Relaxed structures: Au(111) on TaC(110) (rock salt structure)

The metal film is strained to fit the substrate, and the learned potential PET-MAD placed it. DFT then relaxed the substrate's upper half and the film's two nearest planes, with the rest of the film rigid.

The substrate's slab alone (42 C and 42 Ta atoms), relaxed in r2SCAN+rVV10:
84
Lattice="-6.2993 4.4543 0 -9.4489 -8.9085 0 0 0 28.2028" pbc="T T F"
C -12.598 -6.68 5.5
C -9.448 -6.68 5.5
C -12.598 -2.226 5.5
C -9.448 -2.226 5.5
C -6.299 -2.226 5.5
C -3.149 -2.226 5.5
C -6.299 2.229 5.5
Ta -9.448 -8.906 5.689
Ta -12.598 -4.452 5.689
Ta -9.448 -4.452 5.689
Ta -6.299 -4.452 5.689
Ta -9.448 0.002 5.689
Ta -6.299 0.002 5.689
Ta -3.149 0.002 5.689
Ta -11.023 -6.679 6.974
Ta -7.874 -6.679 6.974
Ta -11.023 -2.225 6.974
Ta -7.873 -2.225 6.974
Ta -4.724 -2.225 6.974
Ta -7.873 2.229 6.974
Ta -4.724 2.229 6.974
C -14.173 -4.453 7.067
C -11.023 -4.453 7.067
C -7.874 -4.453 7.067
C -4.724 -4.453 7.067
C -7.874 0.002 7.067
C -4.724 0.002 7.067
C -1.574 0.002 7.067
C -9.449 -6.681 8.652
Ta -12.599 -4.454 8.652
Ta -9.449 -4.454 8.652
Ta -6.299 -4.454 8.652
C -12.599 -2.227 8.652
C -9.449 -2.227 8.652
C -6.299 -2.227 8.652
C -3.15 -2.227 8.652
Ta -9.449 0 8.652
Ta -6.299 0 8.652
Ta -3.15 0 8.652
Ta 0 0 8.652
C -6.299 2.227 8.652
C -3.15 2.227 8.652
C -14.173 -4.455 10.231
C -11.024 -4.455 10.231
C -7.874 -4.455 10.231
C -4.724 -4.455 10.231
C -7.874 -0.001 10.231
C -4.724 -0.001 10.231
C -1.575 0 10.231
Ta -11.024 -6.682 10.257
Ta -7.874 -6.682 10.257
Ta -11.024 -2.228 10.257
Ta -7.874 -2.228 10.257
Ta -4.725 -2.228 10.257
Ta -7.874 2.226 10.257
Ta -4.725 2.226 10.257
C -9.449 -6.681 11.828
C -12.599 -2.227 11.828
C -9.449 -2.227 11.828
C -6.299 -2.227 11.828
C -3.15 -2.227 11.828
C -6.299 2.227 11.828
C -3.15 2.227 11.828
Ta -12.599 -4.454 11.915
Ta -9.449 -4.454 11.915
Ta -6.299 -4.454 11.915
Ta -9.449 0 11.915
Ta -6.299 0 11.915
Ta -3.15 0 11.915
Ta 0 0 11.915
Ta -11.024 -6.681 13.206
Ta -7.874 -6.681 13.206
Ta -11.024 -2.227 13.206
Ta -7.874 -2.227 13.206
Ta -4.725 -2.227 13.206
Ta -7.874 2.228 13.206
Ta -4.725 2.228 13.206
C -14.174 -4.454 13.393
C -11.024 -4.454 13.393
C -7.874 -4.454 13.393
C -4.725 -4.454 13.393
C -7.874 0 13.393
C -4.725 0 13.393
C -1.575 0 13.393

The strained film alone (52 Au atoms), relaxed in r2SCAN+rVV10:
52
Lattice="-6.2993 4.4543 0 -9.4489 -8.9085 0 0 0 28.2028" pbc="T T F"
Au -10.056 -6.169 15.809
Au -7.149 -5.826 15.809
Au -14.66 -4.113 15.809
Au -11.752 -3.77 15.81
Au -8.845 -3.428 15.809
Au -5.938 -3.085 15.809
Au -3.03 -2.742 15.809
Au -10.541 -1.029 15.809
Au -7.634 -0.686 15.81
Au -4.726 -0.344 15.809
Au -1.819 -0.001 15.809
Au -6.422 2.055 15.809
Au -3.515 2.397 15.809
Au -11.406 -7.218 18.127
Au -8.499 -6.875 18.127
Au -13.102 -4.819 18.127
Au -10.195 -4.477 18.127
Au -7.287 -4.134 18.127
Au -4.38 -3.791 18.127
Au -11.891 -2.078 18.127
Au -8.983 -1.736 18.127
Au -6.076 -1.393 18.127
Au -3.169 -1.05 18.127
Au -7.772 1.006 18.127
Au -4.865 1.348 18.127
Au -6.561 3.747 18.127
Au -9.855 -7.918 20.403
Au -11.551 -5.519 20.403
Au -8.644 -5.177 20.403
Au -5.736 -4.834 20.403
Au -13.247 -3.121 20.403
Au -10.34 -2.778 20.403
Au -7.432 -2.436 20.403
Au -4.525 -2.093 20.403
Au -9.128 -0.037 20.403
Au -6.221 0.305 20.403
Au -3.314 0.648 20.403
Au -7.917 2.704 20.403
Au -5.01 3.046 20.403
Au -10.017 -6.205 22.771
Au -7.109 -5.862 22.771
Au -14.62 -4.149 22.771
Au -11.713 -3.806 22.771
Au -8.805 -3.464 22.771
Au -5.898 -3.121 22.771
Au -2.991 -2.778 22.771
Au -10.501 -1.065 22.771
Au -7.594 -0.723 22.771
Au -4.686 -0.38 22.771
Au -1.779 -0.037 22.771
Au -6.382 2.019 22.771
Au -3.475 2.361 22.771
